Relaxed structures: Ca2LuSbO6

Films of Ca2LuSbO6 with (11-20) faces were cut to different thicknesses. Each has the bulk's composition, and bare surfaces. Indices refer to the conventional cell of the ordered crystal (R-3). The in-plane lattice was held at the bulk's, and all atoms relaxed.

Ca2LuSbO6 (R-3), relaxed in PBEsol:
{"group": "R-3", "cell": {"a": 5.7, "c": 13.853}, "sites": [["Ca", "6c", 0, 0, 0.269], ["Lu", "3a", 0, 0, 0], ["O", "18f", 0.0271, 0.4153, 0.2514], ["Sb", "3b", 0, 0, 0.5]]}

The (11-20) surface of Ca2LuSbO6 (R-3), 5.7 Å film, relaxed in HSE06:
20
Lattice="5.6821 0.0009 0 -0.0591 8.056 0 0 0 18.372" pbc="T T F"
O 4.47 0.163 6.794
O 0.82 4.296 6.863
Ca 0.087 2.097 7.229
O 2.389 1.931 7.509
Ca 5.45 6.116 7.599
Sb 3.014 0.144 8.011
Lu 2.538 4.084 7.952
O 3.15 6.204 8.133
O 1.066 7.905 8.453
O 4.605 3.505 8.708
O 3.889 0.525 9.664
O 1.686 4.18 9.919
O 5.284 5.881 10.239
Sb 5.48 3.886 10.361
Lu 0.214 8.001 10.42
Ca 2.984 5.969 10.773
O 0.422 2.097 10.863
Ca 2.725 1.931 11.143
O 1.933 7.788 11.509
O 4.023 3.867 11.578

The (11-20) surface of Ca2LuSbO6 (R-3), 5.7 Å film, relaxed in PBEsol:
20
Lattice="5.6705 0 0 -0.0602 8.0403 0 0 0 18.372" pbc="T T F"
O 4.318 7.879 6.577
O 0.552 4.121 7.165
O 2.794 1.987 7.333
Ca 5.296 2.027 7.448
Ca 5.353 6.094 7.708
Sb 2.972 0.08 7.839
Lu 2.403 3.985 8.006
O 2.95 6.108 8.218
O 1.061 0.092 8.297
O 4.35 3.504 9.048
O 4.126 0.517 9.324
O 1.744 3.928 10.075
O 5.465 5.953 10.154
Lu 0.402 0.035 10.366
Sb 5.504 3.94 10.533
Ca 3.062 5.966 10.664
Ca 3.18 1.993 10.924
O 0.011 2.033 11.039
O 2.193 7.94 11.207
O 4.097 4.181 11.795

The (11-20) surface of Ca2LuSbO6 (R-3), 5.7 Å film, relaxed in r2SCAN:
20
Lattice="5.6732 -0.0059 0 -0.0687 8.05 0 0 0 18.372" pbc="T T F"
O 4.465 0.116 6.775
O 0.787 4.276 6.897
Ca 0.069 2.064 7.266
O 2.402 1.935 7.472
Ca 5.429 6.1 7.636
Lu 2.525 4.067 7.943
Sb 3.002 0.139 7.995
O 3.102 6.185 8.166
O 1.029 7.944 8.451
O 4.568 3.482 8.736
O 3.907 0.534 9.636
O 1.704 4.128 9.921
O 5.305 5.881 10.206
Sb 5.474 3.877 10.377
Lu 0.209 8.005 10.429
Ca 2.978 5.966 10.736
O 0.401 2.087 10.9
Ca 2.733 1.958 11.106
O 1.947 7.796 11.475
O 4.011 3.9 11.597

The (11-20) surface of Ca2LuSbO6 (R-3), 8.6 Å film, relaxed in HSE06:
30
Lattice="5.6821 0.0009 0 -0.0591 8.056 0 0 0 21.2222" pbc="T T F"
O 0.639 4.041 6.886
O 4.424 7.787 6.881
O 2.94 1.884 7.27
Ca 5.426 2.043 7.508
Lu 2.505 3.936 7.704
Ca 0.052 6.087 7.691
Sb 2.935 0.05 7.928
O 2.535 6.147 8.069
O 1.089 0.293 8.559
O 4.459 3.516 9.11
O 3.797 0.334 9.611
O 1.653 3.699 9.61
O -0.008 5.934 10.012
Ca 2.565 5.806 10.511
Lu 0 0 10.611
Sb -0.03 4.028 10.611
Ca 3.058 2.251 10.711
O 5.631 2.122 11.21
O 3.97 4.358 11.612
O 1.826 7.723 11.611
O 1.164 4.541 12.112
O 4.534 7.763 12.664
O 3.088 1.909 13.153
Sb 2.688 8.007 13.294
Ca 5.571 1.97 13.531
Lu 3.118 4.12 13.518
Ca 0.197 6.014 13.714
O 2.683 6.172 13.952
O 1.199 0.27 14.342
O 4.984 4.016 14.336

The (11-20) surface of Ca2LuSbO6 (R-3), 8.6 Å film, relaxed in PBEsol:
30
Lattice="5.6705 0 0 -0.0602 8.0403 0 0 0 21.2222" pbc="T T F"
O 0.629 4.031 6.925
O 4.436 7.773 6.884
O 2.936 1.898 7.261
Ca 5.41 2.042 7.536
Lu 2.498 3.929 7.718
Ca 0.055 6.075 7.707
Sb 2.927 0.052 7.926
O 2.519 6.117 8.076
O 1.064 0.298 8.579
O 4.431 3.494 9.106
O 3.791 0.336 9.628
O 1.671 3.685 9.615
O -0.008 5.937 10.004
Ca 2.561 5.803 10.505
Lu 0 0 10.611
Sb -0.03 4.02 10.611
Ca 3.049 2.237 10.717
O 5.618 2.104 11.218
O 3.939 4.355 11.607
O 1.819 7.704 11.594
O 1.179 4.547 12.116
O 4.546 7.743 12.643
O 3.092 1.924 13.146
Sb 2.683 7.989 13.296
Ca 5.556 1.965 13.515
Lu 3.112 4.111 13.504
Ca 0.201 5.998 13.686
O 2.674 6.142 13.961
O 1.174 0.267 14.338
O 4.982 4.01 14.297

The (11-20) surface of Ca2LuSbO6 (R-3), 8.6 Å film, relaxed in r2SCAN:
30
Lattice="5.6732 -0.0059 0 -0.0687 8.05 0 0 0 21.2222" pbc="T T F"
O 0.631 4.046 6.895
O 4.424 7.8 6.88
O 2.907 1.891 7.266
Ca 5.426 2.036 7.523
Lu 2.501 3.94 7.701
Ca 0.034 6.085 7.701
Sb 2.928 0.052 7.921
O 2.536 6.136 8.068
O 1.079 0.286 8.583
O 4.435 3.501 9.109
O 3.792 0.334 9.613
O 1.652 3.713 9.601
O -0.049 5.937 10.017
Ca 2.59 5.81 10.509
Lu 0 0 10.611
Sb -0.034 4.025 10.611
Ca 3.015 2.234 10.713
O 5.653 2.108 11.205
O 3.953 4.331 11.622
O 1.812 7.71 11.609
O 1.169 4.543 12.113
O 4.526 7.758 12.639
O 3.069 1.908 13.155
Sb 2.677 7.992 13.301
Ca 5.57 1.959 13.521
Lu 3.104 4.104 13.522
Ca 0.179 6.009 13.699
O 2.698 6.153 13.956
O 1.18 0.244 14.342
O 4.974 3.998 14.327

The (11-20) surface of Ca2LuSbO6 (R-3), 11.4 Å film, relaxed in HSE06:
40
Lattice="5.6821 0.0009 0 -0.0591 8.056 0 0 0 24.0724" pbc="T T F"
O 0.653 4.032 6.893
O 4.429 7.79 6.876
O 2.974 1.895 7.326
Ca 5.425 2.056 7.476
Ca 0.057 6.076 7.684
Lu 2.508 3.953 7.755
Sb 2.938 0.04 7.922
O 2.525 6.148 8.051
O 1.084 0.298 8.522
O 4.454 3.552 9.094
O 3.726 0.224 9.655
O 1.662 3.747 9.667
O -0.019 5.932 10.009
Sb 5.632 4.042 10.612
Ca 2.677 5.923 10.583
Lu -0.017 8.046 10.573
Ca 3.09 2.24 10.661
O 5.593 2.118 11.136
O 3.981 4.369 11.679
O 1.673 7.566 11.887
O 1.08 4.518 12.185
O 4.454 7.716 12.394
O 2.9 1.912 12.937
Ca 5.403 1.789 13.411
Lu 2.77 4.038 13.499
Ca 0.075 6.161 13.489
Sb 2.803 8.043 13.461
O 2.771 6.152 14.063
O 1.15 0.281 14.406
O 4.767 3.805 14.418
O 4.039 0.477 14.978
O 1.727 3.731 15.551
O 0.227 5.936 16.021
Sb 5.556 3.99 16.151
Lu 0.304 0.075 16.317
Ca 2.696 6.009 16.388
Ca 3.069 1.973 16.596
O 5.519 2.134 16.747
O 4.006 4.296 17.197
O 2.1 8.053 17.179

The (11-20) surface of Ca2LuSbO6 (R-3), 11.4 Å film, relaxed in PBEsol:
40
Lattice="5.6705 0 0 -0.0602 8.0403 0 0 0 24.0724" pbc="T T F"
O 0.643 4.021 6.932
O 4.444 7.777 6.886
O 2.972 1.908 7.326
Ca 5.41 2.056 7.51
Ca 0.06 6.062 7.702
Lu 2.501 3.945 7.771
Sb 2.932 0.039 7.928
O 2.511 6.117 8.062
O 1.061 0.302 8.545
O 4.429 3.531 9.092
O 3.714 0.212 9.685
O 1.68 3.735 9.677
O -0.007 5.932 10.001
Sb 5.617 4.033 10.617
Ca 2.659 5.91 10.579
Lu -0.018 8.029 10.575
Ca 3.083 2.227 10.664
O 5.576 2.096 11.143
O 3.953 4.369 11.683
O 1.657 7.541 11.876
O 1.088 4.52 12.196
O 4.462 7.692 12.389
O 2.9 1.924 12.93
Ca 5.392 1.794 13.408
Lu 2.763 4.032 13.498
Ca 0.086 6.15 13.493
Sb 2.798 8.027 13.456
O 2.752 6.128 14.071
O 1.126 0.285 14.395
O 4.762 3.808 14.387
O 4.047 0.489 14.98
O 1.744 3.719 15.528
O 0.234 5.944 16.01
Sb 5.543 3.981 16.145
Lu 0.304 0.075 16.301
Ca 2.685 5.998 16.37
Ca 3.066 1.965 16.563
O 5.504 2.112 16.746
O 2.162 0 17.14
O 3.972 4.283 17.186

The (11-20) surface of Ca2LuSbO6 (R-3), 11.4 Å film, relaxed in r2SCAN:
40
Lattice="5.6732 -0.0059 0 -0.0687 8.05 0 0 0 24.0724" pbc="T T F"
O 0.646 4.033 6.902
O 4.429 7.798 6.872
O 2.949 1.901 7.322
Ca 5.421 2.047 7.49
Ca 0.039 6.071 7.693
Lu 2.503 3.953 7.755
Sb 2.932 0.039 7.914
O 2.526 6.135 8.052
O 1.075 0.29 8.542
O 4.434 3.538 9.091
O 3.724 0.219 9.655
O 1.662 3.756 9.663
O -0.047 5.934 10.012
Sb 5.618 4.032 10.612
Ca 2.693 5.93 10.58
Lu -0.023 8.041 10.573
Ca 3.063 2.224 10.661
O 5.594 2.103 11.131
O 3.967 4.357 11.689
O 1.658 7.559 11.88
O 1.076 4.513 12.192
O 4.44 7.709 12.384
O 2.881 1.914 12.942
Ca 5.412 1.792 13.411
Lu 2.757 4.031 13.5
Ca 0.04 6.142 13.492
Sb 2.789 8.034 13.461
O 2.78 6.138 14.061
O 1.14 0.266 14.409
O 4.751 3.797 14.417
O 4.042 0.478 14.982
O 1.728 3.732 15.53
O 0.207 5.938 16.02
Sb 5.543 3.977 16.159
Lu 0.299 0.069 16.317
Ca 2.695 6.001 16.38
Ca 3.055 1.969 16.583
O 5.526 2.115 16.75
O 3.978 4.268 17.2
O 2.088 8.039 17.17
